Relaxed surfaces of Hf4SbZr3O16 (P1)

Miller indices refer to the conventional cell with roughly a = 7.1 Å, b = 9.2 Å, c = 10.7 Å, alpha = 52.1°, beta = 87.4°, gamma = 88.0°. A slab's termination, or an adsorbate's site, needn't be the most stable one. Unless it was free, the lattice is the bulk crystal's, which may come from another functional.

A (-212) slab (32 Hf, 128 O, 8 Sb and 24 Zr atoms), relaxed in r2SCAN with the first 82 atoms held:
192
Lattice="13.1716 0 0 0.5969 14.5851 0 0 0 26.0989" pbc="T T F"
O 8.14 0.926 10.849
O 0.821 4.687 10.857
O 8.366 8.016 10.857
O 1.114 12.019 10.908
O 8.52 11.754 11.033
Hf 10.34 1.029 11.306
O 8.096 4.712 11.281
Hf 10.65 8.351 11.327
Zr 7.558 9.925 11.339
Zr 7.253 2.716 11.383
Zr 6.987 6.436 11.444
Sb 1.144 13.911 11.366
Zr 0.834 6.659 11.466
Hf 3.547 0.767 11.557
O 1.324 1.114 11.628
Zr 13.272 2.907 11.587
Hf 3.846 8.141 11.568
Hf 4.423 11.908 11.591
Sb 7.344 13.79 11.637
Hf 4.064 4.572 11.695
O 1.705 8.529 11.677
Zr 13.574 10.205 11.661
Hf 10.21 4.487 11.766
Hf 10.514 11.846 11.765
O 2.931 6.289 11.865
O 5.603 1.017 12.131
O 5.949 8.253 12.104
O 3.093 13.511 12.108
O 3.353 2.718 12.176
O 9.347 2.635 12.322
O 9.618 9.836 12.326
O 3.749 10.164 12.266
O 10.465 13.897 12.269
O 10.257 6.605 12.408
O 11.975 1.461 12.591
O 12.315 8.715 12.581
O 11.981 4.302 12.65
O 5.753 5.304 12.677
O 12.274 11.569 12.696
O 6.001 12.554 12.778
O 0.832 13.725 13.32
O 0.339 6.403 13.446
O 7.16 10.184 13.441
O 6.855 2.89 13.482
O 1.021 3.377 13.477
O 7.778 7.017 13.457
O 1.313 10.699 13.517
O 7.995 14.351 13.492
O 3.551 0.679 13.767
O 9.471 4.681 13.818
O 3.922 8.174 13.759
O 9.774 11.935 13.767
O 3.705 4.416 13.943
Hf 5.834 1.014 14.237
Zr 2.743 2.588 14.249
Hf 6.122 8.277 14.216
O 3.877 11.96 14.191
Sb 9.5 6.573 14.276
Zr 3.035 9.964 14.294
Zr 2.769 13.684 14.354
Zr 9.787 13.907 14.376
Hf 12.202 0.803 14.478
Hf 12.78 4.57 14.501
Sb 2.529 6.453 14.548
Hf 12.501 8.014 14.467
O 10.277 8.362 14.538
Zr 9.054 10.155 14.498
O 10.062 1.191 14.587
Zr 8.759 2.867 14.571
Hf 13.018 11.82 14.605
Hf 5.699 4.508 14.675
Hf 5.992 11.735 14.676
O 11.885 13.536 14.775
O 1.134 0.916 15.014
O 11.449 6.174 15.018
O 1.385 8.264 15.041
O 12.306 9.966 15.086
O 4.803 2.498 15.236
O 12.105 2.827 15.176
O 5.65 6.56 15.179
O 5.129 9.882 15.232
O 6.039 13.852 15.318
O 3.763 14.513 7.485
O 9.022 6.544 7.601
O 3.612 7.255 7.639
O 10.122 3.567 7.686
O 2.829 10.344 7.718
O 10.301 10.96 7.717
O 9.933 13.983 7.72
O 12.499 0.902 7.81
O 2.635 2.969 7.762
O 5.328 4.856 7.834
O 12.881 8.624 7.822
O 12.922 4.299 7.892
O 5.565 12.073 7.87
O 6.153 8.389 8.225
O 12.991 12.138 8.176
O 5.916 1.311 8.298
Hf 1.847 1.102 8.403
Zr 11.769 2.766 8.468
Sb 5.23 6.655 8.496
Sb 11.808 6.957 8.484
Hf 2.09 8.43 8.479
Zr 11.937 10.324 8.544
Zr 11.807 13.973 8.51
Zr 5.456 14.052 8.492
Hf 8.874 4.756 8.641
Hf 8.086 0.865 8.748
Zr 4.578 3.106 8.708
Hf 8.305 8.015 8.724
Zr 4.834 10.448 8.65
O 7.663 13.621 8.833
Hf 1.462 4.423 8.915
Hf 1.775 11.763 8.911
Hf 8.977 12 8.863
O 1.384 6.618 9.136
O 10.399 8.355 9.144
O 8.125 10.079 9.116
O 7.927 2.927 9.215
O 10.164 1.107 9.26
O 7.189 6.276 9.283
O 0.694 2.53 9.529
O 0.973 10 9.535
O 1.885 13.931 9.45
O 3.472 1.418 9.627
O 3.626 8.848 9.698
O 3.604 11.707 9.742
O 3.354 4.393 9.76
O 10.65 12.605 9.81
O 10.231 5.369 9.882
O 4.989 6.558 10.422
O 12.29 7.255 10.415
O 11.386 2.978 10.517
O 5.817 10.687 10.512
O 5.154 13.755 10.466
O 12.594 14.373 10.514
O 5.518 3.42 10.555
O 11.617 10.228 10.558
O 7.475 1.338 15.548
O 7.498 4.27 15.519
O 7.75 8.707 15.494
O 7.777 11.613 15.488
O 1.56 12.511 15.523
O 1.2 5.232 15.589
O 2.348 3.003 16.211
O 9.096 6.346 16.157
O 2.652 10.2 16.291
O 9.916 10.565 16.34
O 9.613 3.226 16.431
O 3.168 6.857 16.383
O 9.618 13.542 16.388
O 3.597 14.191 16.381
O 12.441 7.938 16.636
O 12.182 0.882 16.659
O 5.117 4.618 16.701
O 12.602 11.727 16.778
O 5.332 11.905 16.824
O 12.245 4.694 16.953
Zr 11.552 2.738 17.115
Zr 11.758 9.856 17.074
Sb 5.391 13.829 17.132
Zr 10.938 6.409 17.218
Hf 1.234 0.84 17.275
Zr 4.992 6.593 17.256
Hf 1.558 8.107 17.326
Zr 3.963 2.846 17.439
Hf 8.182 4.569 17.437
Hf 7.963 8.235 17.421
O 5.812 8.433 17.428
Hf 8.511 11.759 17.441
Hf 7.543 1.03 17.541
Hf 1.241 4.536 17.539
Zr 4.286 10.045 17.509
Hf 1.506 11.762 17.496
O 5.335 1.062 17.612
O 10.083 8.189 17.827
O 7.103 6.3 17.905
O 7.269 13.55 17.85
Sb 11.05 13.714 17.879
O 0.293 2.699 18.009
O 0.553 9.814 17.999
O 7.346 2.895 18.144
O 1.379 13.672 18.058
O 0.973 6.429 18.164
O 7.822 10.068 18.165
O 9.351 0.761 18.32
O 2.796 1.472 18.298
O 9.883 5.162 18.345
O 3.306 8.452 18.283
O 3.04 4.342 18.383
O 3.206 11.362 18.502
O 9.987 12.232 18.667
